Relaxed surfaces of Ag2Pt3P (P4332)

Miller indices refer to the conventional cell with roughly a = 7.2 Å. A slab's termination, or an adsorbate's site, needn't be the most stable one. Unless it was free, the lattice is the bulk crystal's, which may come from another functional.

A (110) slab (16 Ag, 8 P and 24 Pt atoms), relaxed in RPBE:
48
Lattice="7.3558 0 0 0 10.4026 0 0 0 24.2317" pbc="T T F"
Pt 1.702 5.615 7.579
Pt 3.815 7.389 7.579
Ag 4.322 4.604 7.85
Ag 1.195 8.4 7.85
Ag 2.132 2.711 7.857
Ag 3.385 10.292 7.857
P 6.436 1.3 8.284
Pt 6.884 3.614 8.5
Pt 5.989 9.389 8.5
Pt 6.436 6.502 8.708
Pt 0.958 0.517 9.399
Pt 4.559 2.083 9.399
P 0.853 5.226 9.6
P 4.664 7.777 9.6
Pt 2.758 6.502 10.35
Pt 2.338 3.637 10.6
Pt 3.178 9.366 10.6
P 2.758 1.3 10.742
Ag 5.141 4.736 10.72
Ag 0.375 8.267 10.72
Ag 5.833 0.008 11.258
Ag 7.04 2.593 11.258
Pt 0.525 5.482 11.895
Pt 4.992 7.521 11.895
Pt 1.314 0.281 12.337
Pt 4.202 2.32 12.337
Ag 3.362 5.209 12.974
Ag 2.155 7.794 12.974
Ag 1.464 3.066 13.512
P 6.436 6.502 13.489
Ag 4.053 9.938 13.512
Pt 6.016 4.165 13.632
Pt 6.856 8.838 13.632
Pt 6.436 1.3 13.882
P 0.986 0.025 14.632
P 4.53 2.576 14.632
Pt 0.881 5.719 14.833
Pt 4.636 7.285 14.833
Pt 2.758 1.3 15.523
Pt 3.206 4.188 15.732
Pt 2.311 8.815 15.732
P 2.758 6.502 15.948
Ag 0.644 3.198 16.382
Ag 5.81 5.091 16.374
Ag 7.063 7.913 16.374
Ag 4.873 9.805 16.382
Pt 0.137 0.413 16.653
Pt 5.38 2.187 16.653

A (110) slab with H added as an adsorbate (16 Ag, 1 H, 8 P and 24 Pt atoms), relaxed in RPBE with the first 31 atoms held:
49
Lattice="7.3558 0 0 0 10.4026 0 0 0 24.2317" pbc="T T F"
Pt 1.702 5.615 6.329
Pt 3.815 7.389 6.329
Ag 2.132 2.711 6.607
Ag 4.322 4.604 6.6
Ag 1.195 8.4 6.6
Ag 3.385 10.292 6.607
P 6.436 1.3 7.034
Pt 6.884 3.614 7.25
Pt 5.989 9.389 7.25
Pt 6.436 6.502 7.458
Pt 0.958 0.517 8.149
Pt 4.559 2.083 8.149
P 0.853 5.226 8.35
P 4.664 7.777 8.35
Pt 2.758 6.502 9.1
Pt 2.338 3.637 9.35
Pt 3.178 9.366 9.35
P 2.758 1.3 9.492
Ag 5.141 4.736 9.47
Ag 0.375 8.267 9.47
Ag 5.833 0.008 10.008
Ag 7.04 2.593 10.008
Pt 0.525 5.482 10.645
Pt 4.992 7.521 10.645
Pt 1.314 0.281 11.087
Pt 4.202 2.32 11.087
Ag 3.362 5.209 11.724
Ag 2.155 7.794 11.724
P 6.436 6.502 12.239
Ag 1.464 3.066 12.262
Ag 4.053 9.938 12.262
Pt 6.022 4.17 12.397
Pt 6.85 8.833 12.397
Pt 6.436 1.3 12.627
P 0.97 0.038 13.38
P 4.547 2.563 13.38
Pt 0.896 5.71 13.577
Pt 4.621 7.294 13.577
Pt 2.758 1.3 14.239
Pt 3.223 4.177 14.49
Pt 2.294 8.826 14.49
P 2.758 6.502 14.718
Ag 0.63 3.194 15.096
Ag 5.811 5.113 15.139
Ag 7.062 7.891 15.139
Ag 4.887 9.81 15.096
Pt 0.184 0.394 15.484
Pt 5.333 2.206 15.484
H 6.436 1.3 16.569

A (110) slab with H added as an adsorbate (16 Ag, 1 H, 8 P and 24 Pt atoms), relaxed in RPBE with the first 31 atoms held:
49
Lattice="7.3558 0 0 0 10.4026 0 0 0 24.2317" pbc="T T F"
Pt 1.702 5.615 6.329
Pt 3.815 7.389 6.329
Ag 2.132 2.711 6.607
Ag 4.322 4.604 6.6
Ag 1.195 8.4 6.6
Ag 3.385 10.292 6.607
P 6.436 1.3 7.034
Pt 6.884 3.614 7.25
Pt 5.989 9.389 7.25
Pt 6.436 6.502 7.458
Pt 0.958 0.517 8.149
Pt 4.559 2.083 8.149
P 0.853 5.226 8.35
P 4.664 7.777 8.35
Pt 2.758 6.502 9.1
Pt 2.338 3.637 9.35
Pt 3.178 9.366 9.35
P 2.758 1.3 9.492
Ag 5.141 4.736 9.47
Ag 0.375 8.267 9.47
Ag 5.833 0.008 10.008
Ag 7.04 2.593 10.008
Pt 0.525 5.482 10.645
Pt 4.992 7.521 10.645
Pt 1.314 0.281 11.087
Pt 4.202 2.32 11.087
Ag 3.362 5.209 11.724
Ag 2.155 7.794 11.724
P 6.436 6.502 12.239
Ag 1.464 3.066 12.262
Ag 4.053 9.938 12.262
Pt 6.023 4.174 12.393
Pt 6.86 8.835 12.398
Pt 6.462 1.3 12.638
P 0.963 0.055 13.412
P 4.533 2.545 13.368
Pt 0.892 5.707 13.568
Pt 4.658 7.268 13.598
Pt 2.785 1.28 14.266
Pt 3.259 4.211 14.437
Pt 2.337 8.824 14.474
P 2.756 6.511 14.683
Ag 5.875 5.032 15.142
Ag 7.099 7.879 15.135
Ag 4.931 9.787 15.117
Ag 0.796 3.186 15.227
Pt 5.608 2.122 15.386
Pt 0.256 0.334 15.495
H 5.595 2.311 16.971

A (110) slab with OH added as an adsorbate (16 Ag, 1 H, 1 O, 8 P and 24 Pt atoms), relaxed in RPBE with the first 31 atoms held:
50
Lattice="7.3558 0 0 0 10.4026 0 0 0 24.2317" pbc="T T F"
Pt 1.702 5.615 6.329
Pt 3.815 7.389 6.329
Ag 2.132 2.711 6.607
Ag 4.322 4.604 6.6
Ag 1.195 8.4 6.6
Ag 3.385 10.292 6.607
P 6.436 1.3 7.034
Pt 6.884 3.614 7.25
Pt 5.989 9.389 7.25
Pt 6.436 6.502 7.458
Pt 0.958 0.517 8.149
Pt 4.559 2.083 8.149
P 0.853 5.226 8.35
P 4.664 7.777 8.35
Pt 2.758 6.502 9.1
Pt 2.338 3.637 9.35
Pt 3.178 9.366 9.35
P 2.758 1.3 9.492
Ag 5.141 4.736 9.47
Ag 0.375 8.267 9.47
Ag 5.833 0.008 10.008
Ag 7.04 2.593 10.008
Pt 0.525 5.482 10.645
Pt 4.992 7.521 10.645
Pt 1.314 0.281 11.087
Pt 4.202 2.32 11.087
Ag 3.362 5.209 11.724
Ag 2.155 7.794 11.724
P 6.436 6.502 12.239
Ag 1.464 3.066 12.262
Ag 4.053 9.938 12.262
Pt 6.026 4.172 12.393
Pt 6.845 8.832 12.399
Pt 6.436 1.3 12.618
P 0.959 0.041 13.383
P 4.563 2.558 13.384
Pt 0.897 5.785 13.668
Pt 4.622 7.214 13.667
Pt 2.76 1.301 14.245
Pt 3.19 4.197 14.379
Pt 2.327 8.81 14.383
P 2.758 6.507 14.891
Ag 0.656 3.205 15.124
Ag 5.825 5.064 15.15
Ag 4.86 9.793 15.13
Ag 7.052 7.937 15.153
Pt 0.13 0.424 15.412
Pt 5.383 2.18 15.416
O 2.77 6.54 16.563
H 2.619 5.634 16.894

A (110) slab with OH added as an adsorbate (16 Ag, 1 H, 1 O, 8 P and 24 Pt atoms), relaxed in RPBE with the first 31 atoms held:
50
Lattice="7.3558 0 0 0 10.4026 0 0 0 24.2317" pbc="T T F"
Pt 1.702 5.615 6.329
Pt 3.815 7.389 6.329
Ag 2.132 2.711 6.607
Ag 4.322 4.604 6.6
Ag 1.195 8.4 6.6
Ag 3.385 10.292 6.607
P 6.436 1.3 7.034
Pt 6.884 3.614 7.25
Pt 5.989 9.389 7.25
Pt 6.436 6.502 7.458
Pt 0.958 0.517 8.149
Pt 4.559 2.083 8.149
P 0.853 5.226 8.35
P 4.664 7.777 8.35
Pt 2.758 6.502 9.1
Pt 2.338 3.637 9.35
Pt 3.178 9.366 9.35
P 2.758 1.3 9.492
Ag 5.141 4.736 9.47
Ag 0.375 8.267 9.47
Ag 5.833 0.008 10.008
Ag 7.04 2.593 10.008
Pt 0.525 5.482 10.645
Pt 4.992 7.521 10.645
Pt 1.314 0.281 11.087
Pt 4.202 2.32 11.087
Ag 3.362 5.209 11.724
Ag 2.155 7.794 11.724
P 6.436 6.502 12.239
Ag 1.464 3.066 12.262
Ag 4.053 9.938 12.262
Pt 6.022 4.17 12.396
Pt 6.853 8.834 12.393
Pt 6.44 1.304 12.614
P 0.946 0.026 13.421
P 4.561 2.576 13.416
Pt 0.9 5.719 13.565
Pt 4.623 7.287 13.568
Pt 2.758 1.298 14.224
Pt 3.198 4.192 14.492
Pt 2.333 8.824 14.496
P 2.759 6.507 14.719
Ag 0.607 3.196 15.009
Ag 4.95 9.818 14.976
Ag 5.798 5.122 15.116
Ag 7.093 7.883 15.121
Pt 0.228 0.392 15.509
Pt 5.332 2.208 15.481
O 6.491 1.354 17.182
H 5.91 0.706 17.615

A (111) slab (16 Ag, 8 P and 24 Pt atoms), relaxed in RPBE with the first 30 atoms held:
48
Lattice="10.4026 0 0 5.2013 9.0089 0 0 0 22.2149" pbc="T T F"
Ag 5.201 3.003 6.048
Ag 0 0 6.081
Pt 2.997 1.048 6.142
Pt 7.996 2.072 6.142
Pt 4.61 5.889 6.142
P 10.403 6.006 6.066
Ag 5.79 0.194 6.601
Ag 2.474 3.898 6.601
Ag 7.34 4.917 6.601
Pt 10.118 4.335 7.659
Pt 11.992 6.595 7.659
Pt 9.098 7.088 7.659
P 2.601 0 8.117
Pt 8.373 0 8.117
Pt 1.015 1.758 8.117
P 9.102 2.252 8.117
P 3.901 6.757 8.117
Pt 6.216 7.251 8.117
Pt 3.901 1.923 8.583
Pt 6.787 2.417 8.583
Pt 4.916 4.669 8.583
Ag 12.534 4.234 9.518
Ag 7.802 5.046 9.518
Ag 10.872 8.738 9.518
P 5.201 3.003 10.24
Pt 9.832 3.003 10.24
Ag 10.403 6.006 10.197
Pt 13.289 7.013 10.24
Pt 8.087 8.002 10.24
Ag 0 0 10.284
Ag 7.79 0.972 10.9
Ag 2.148 1.776 10.9
Ag 5.666 6.261 10.9
Pt 4.892 1.328 11.94
Pt 6.806 3.573 11.94
Pt 3.905 4.108 11.94
Pt 11.452 4.343 12.338
Pt 8.438 5.928 12.338
Pt 11.318 7.746 12.338
P 9.144 3.694 12.408
P 13.034 6.072 12.408
P 9.03 8.251 12.408
Pt 10.094 1.583 12.746
Pt 14.387 7.95 12.746
Pt 6.727 8.485 12.746
Ag 7.326 1.045 13.612
Ag 2.444 2.142 13.612
Ag 5.835 5.822 13.612

A (111) slab (16 Ag, 8 P and 24 Pt atoms), relaxed in RPBE with the first 27 atoms held:
48
Lattice="10.4026 0 0 5.2013 9.0089 0 0 0 22.2149" pbc="T T F"
Ag 7.314 1.038 6.056
Ag 2.443 2.156 6.056
Ag 5.847 5.815 6.056
Pt 10.092 1.584 6.951
Pt 14.387 7.948 6.951
Pt 6.728 8.486 6.951
P 9.146 3.693 7.307
P 13.034 6.074 7.307
P 9.027 8.251 7.307
Pt 11.454 4.343 7.371
Pt 8.437 5.927 7.371
Pt 11.317 7.747 7.371
Pt 4.894 1.328 7.77
Pt 6.806 3.575 7.77
Pt 3.904 4.107 7.77
Ag 7.802 0.96 8.752
Ag 2.132 1.772 8.752
Ag 5.67 6.277 8.752
Ag 0 0 9.431
P 5.201 3.003 9.475
Pt 9.832 3.003 9.475
Ag 10.403 6.006 9.518
Pt 13.289 7.013 9.475
Pt 8.087 8.002 9.475
Ag 12.534 4.234 10.197
Ag 7.802 5.046 10.197
Ag 10.872 8.738 10.197
Pt 3.876 1.984 11.088
Pt 6.746 2.365 11.088
Pt 4.981 4.66 11.088
P 2.604 0.004 11.601
Pt 11.398 1.784 11.622
P 9.097 2.254 11.601
P 3.902 6.752 11.601
Pt 6.249 7.255 11.622
Pt 13.561 8.979 11.622
Pt 10.107 4.342 12.056
Pt 11.992 6.582 12.056
Pt 9.109 7.094 12.056
Ag 5.778 0.182 13.123
Ag 2.47 3.914 13.123
Ag 7.356 4.913 13.123
Pt 3.013 1.08 13.55
Pt 7.961 2.07 13.55
Pt 4.63 5.86 13.55
Ag 0 0 13.629
Ag 5.201 3.003 13.65
P 10.403 6.006 13.654

A (111) slab with H added as an adsorbate (16 Ag, 1 H, 8 P and 24 Pt atoms), relaxed in RPBE with the first 30 atoms held:
49
Lattice="10.4026 0 0 5.2013 9.0089 0 0 0 22.2149" pbc="T T F"
Ag 5.201 3.003 6.048
Ag 0 0 6.081
Pt 2.997 1.048 6.142
Pt 7.996 2.072 6.142
Pt 4.61 5.889 6.142
P 10.403 6.006 6.066
Ag 5.79 0.194 6.601
Ag 2.474 3.898 6.601
Ag 7.34 4.917 6.601
Pt 10.118 4.335 7.659
Pt 11.992 6.595 7.659
Pt 9.098 7.088 7.659
P 2.601 0 8.117
Pt 8.373 0 8.117
Pt 1.015 1.758 8.117
P 9.102 2.252 8.117
P 3.901 6.757 8.117
Pt 6.216 7.251 8.117
Pt 3.901 1.923 8.583
Pt 6.787 2.417 8.583
Pt 4.916 4.669 8.583
Ag 12.534 4.234 9.518
Ag 7.802 5.046 9.518
Ag 10.872 8.738 9.518
P 5.201 3.003 10.24
Pt 9.832 3.003 10.24
Ag 10.403 6.006 10.197
Pt 13.289 7.013 10.24
Pt 8.087 8.002 10.24
Ag 0 0 10.284
Ag 7.796 0.97 10.907
Ag 2.143 1.773 10.907
Ag 5.665 6.267 10.907
Pt 4.893 1.333 11.944
Pt 6.801 3.571 11.944
Pt 3.909 4.105 11.944
Pt 11.441 4.321 12.337
Pt 8.424 5.949 12.338
Pt 11.343 7.748 12.338
P 9.125 3.717 12.402
P 13.023 6.044 12.402
P 9.059 8.257 12.403
Pt 10.084 1.633 12.777
Pt 14.348 7.918 12.778
Pt 6.773 8.468 12.778
Ag 7.304 1.081 13.607
Ag 2.484 2.143 13.606
Ag 5.814 5.785 13.606
H 5.199 9.005 13.66

A (111) slab with H added as an adsorbate (16 Ag, 1 H, 8 P and 24 Pt atoms), relaxed in RPBE with the first 27 atoms held:
49
Lattice="10.4026 0 0 5.2013 9.0089 0 0 0 22.2149" pbc="T T F"
Ag 7.314 1.038 6.056
Ag 2.443 2.156 6.056
Ag 5.847 5.815 6.056
Pt 10.092 1.584 6.951
Pt 14.387 7.948 6.951
Pt 6.728 8.486 6.951
P 9.146 3.693 7.307
P 13.034 6.074 7.307
P 9.027 8.251 7.307
Pt 11.454 4.343 7.371
Pt 8.437 5.927 7.371
Pt 11.317 7.747 7.371
Pt 4.894 1.328 7.77
Pt 6.806 3.575 7.77
Pt 3.904 4.107 7.77
Ag 7.802 0.96 8.752
Ag 2.132 1.772 8.752
Ag 5.67 6.277 8.752
Ag 0 0 9.431
P 5.201 3.003 9.475
Pt 9.832 3.003 9.475
Ag 10.403 6.006 9.518
Pt 13.289 7.013 9.475
Pt 8.087 8.002 9.475
Ag 12.534 4.234 10.197
Ag 7.802 5.046 10.197
Ag 10.872 8.738 10.197
Pt 4.962 4.725 11.048
Pt 3.864 2.006 11.099
Pt 6.727 2.375 11.105
P 2.591 0.014 11.592
P 9.08 2.26 11.595
P 14.255 6.734 11.641
Pt 6.217 7.272 11.606
Pt 13.555 8.975 11.618
Pt 11.378 1.78 11.652
Pt 11.954 6.591 12.044
Pt 9.092 7.101 12.041
Pt 10.106 4.342 12.062
Ag 5.76 0.199 13.115
Ag 2.478 3.945 13.122
Ag 7.379 4.907 13.097
Pt 3.002 1.081 13.546
Pt 7.961 2.055 13.551
Ag 5.2 3.029 13.644
Pt 4.703 5.883 13.627
P 10.37 6.018 13.652
Ag 5.172 8.948 13.67
H 4.372 6.018 15.19

A (111) slab with OH added as an adsorbate (16 Ag, 1 H, 1 O, 8 P and 24 Pt atoms), relaxed in RPBE with the first 27 atoms held:
50
Lattice="10.4026 0 0 5.2013 9.0089 0 0 0 22.2149" pbc="T T F"
Ag 7.314 1.038 6.056
Ag 2.443 2.156 6.056
Ag 5.847 5.815 6.056
Pt 10.092 1.584 6.951
Pt 14.387 7.948 6.951
Pt 6.728 8.486 6.951
P 9.146 3.693 7.307
P 13.034 6.074 7.307
P 9.027 8.251 7.307
Pt 11.454 4.343 7.371
Pt 8.437 5.927 7.371
Pt 11.317 7.747 7.371
Pt 4.894 1.328 7.77
Pt 6.806 3.575 7.77
Pt 3.904 4.107 7.77
Ag 7.802 0.96 8.752
Ag 2.132 1.772 8.752
Ag 5.67 6.277 8.752
Ag 0 0 9.431
P 5.201 3.003 9.475
Pt 9.832 3.003 9.475
Ag 10.403 6.006 9.518
Pt 13.289 7.013 9.475
Pt 8.087 8.002 9.475
Ag 12.534 4.234 10.197
Ag 7.802 5.046 10.197
Ag 10.872 8.738 10.197
Pt 3.88 2 11.106
Pt 6.816 2.368 11.063
Pt 4.991 4.663 11.092
P 2.62 0.02 11.595
Pt 11.384 1.794 11.607
P 3.926 6.77 11.585
Pt 6.266 7.264 11.626
Pt 13.6 9.001 11.605
P 9.1 2.316 11.688
Pt 10.142 4.385 12.028
Pt 12.018 6.615 12.051
Pt 9.121 7.102 12.051
Ag 5.737 0.185 13.066
Ag 2.474 3.936 13.119
Ag 7.364 4.915 13.086
Pt 4.627 5.888 13.546
Pt 2.952 1.085 13.56
Pt 7.94 2.011 13.628
Ag 5.183 3.014 13.59
P 10.434 6.035 13.646
Ag 5.261 8.98 13.648
O 7.996 1.833 15.61
H 7.903 2.708 16.025

A (111) slab with OH added as an adsorbate (16 Ag, 1 H, 1 O, 8 P and 24 Pt atoms), relaxed in RPBE with the first 30 atoms held:
50
Lattice="10.4026 0 0 5.2013 9.0089 0 0 0 22.2149" pbc="T T F"
Ag 5.201 3.003 6.048
Ag 0 0 6.081
Pt 2.997 1.048 6.142
Pt 7.996 2.072 6.142
Pt 4.61 5.889 6.142
P 10.403 6.006 6.066
Ag 5.79 0.194 6.601
Ag 2.474 3.898 6.601
Ag 7.34 4.917 6.601
Pt 10.118 4.335 7.659
Pt 11.992 6.595 7.659
Pt 9.098 7.088 7.659
P 2.601 0 8.117
Pt 8.373 0 8.117
Pt 1.015 1.758 8.117
P 9.102 2.252 8.117
P 3.901 6.757 8.117
Pt 6.216 7.251 8.117
Pt 3.901 1.923 8.583
Pt 6.787 2.417 8.583
Pt 4.916 4.669 8.583
Ag 12.534 4.234 9.518
Ag 7.802 5.046 9.518
Ag 10.872 8.738 9.518
P 5.201 3.003 10.24
Pt 9.832 3.003 10.24
Ag 10.403 6.006 10.197
Pt 13.289 7.013 10.24
Pt 8.087 8.002 10.24
Ag 0 0 10.284
Ag 7.786 0.98 10.894
Ag 2.163 1.771 10.899
Ag 5.679 6.267 10.886
Pt 4.863 1.243 11.945
Pt 6.83 3.603 11.92
Pt 3.914 4.111 11.929
Pt 11.455 4.389 12.347
Pt 11.332 7.742 12.302
P 9.154 3.747 12.399
Pt 8.478 6.037 12.406
P 13.07 6.093 12.414
Pt 10.126 1.606 12.725
Pt 14.425 7.984 12.732
Pt 6.82 8.472 12.681
P 9.145 8.257 13.018
Ag 7.324 1.066 13.587
Ag 2.44 2.203 13.6
Ag 5.844 5.823 13.584
O 9.314 8.406 14.689
H 8.532 8.009 15.116
